Relaxed crystal structures

K2Ag2GeS4 (Fddd), relaxed in PBE:
{"group": "Fddd", "origin": 2, "cell": {"a": 6.407, "b": 13.669, "c": 21.487}, "sites": [["K", "16g", 0.125, 0.125, 0.3115], ["Ag", "16g", 0.125, 0.125, 0.5535], ["Ge", "8a", 0.125, 0.125, 0.125], ["S", "32h", 0.0683, 0.2744, 0.4354]]}

Li3AgS2 (R-3c), relaxed in PBE:
{"group": "R-3c", "cell": {"a": 6.669, "c": 16.312}, "sites": [["Ag", "6b", 0, 0, 0], ["S", "12c", 0, 0, 0.1435], ["Li", "18e", 0.2707, 0, 0.25]]}

LiAgMgS2 (P2/m), relaxed in PBE:
{"group": "P2/m", "cell": {"a": 7.133, "b": 4.019, "c": 7.243, "beta": 89.21}, "sites": [["Ag", "1d", 0.5, 0, 0], ["Ag", "1f", 0, 0.5, 0.5], ["Mg", "2m", 0.1397, 0, 0.8268], ["Li", "2n", 0.6436, 0.5, 0.6769], ["S", "2m", 0.211, 0, 0.1718], ["S", "2n", 0.2803, 0.5, 0.6787]]}

AgLuS2 (R-3m), relaxed in PBE:
{"group": "R-3m", "cell": {"a": 3.988, "c": 22.546}, "sites": [["Ag", "3a", 0, 0, 0], ["Lu", "3b", 0, 0, 0.5], ["S", "6c", 0, 0, 0.1045]]}

KAgS (I4/mmm), relaxed in PBE:
{"group": "I4/mmm", "cell": {"a": 11.486, "c": 6.342}, "sites": [["K", "8i", 0.3154, 0, 0], ["Ag", "8h", 0.3585, 0.3585, 0], ["S", "8j", 0.2095, 0.5, 0]]}

Ag3AsS3 (R3c), relaxed in PBE:
{"group": "R3c", "cell": {"a": 10.74, "c": 9.608}, "sites": [["As", "6a", 0, 0, 0], ["Ag", "18b", 0.2562, 0.2976, 0.2225], ["S", "18b", 0.2187, 0.108, 0.3864]]}
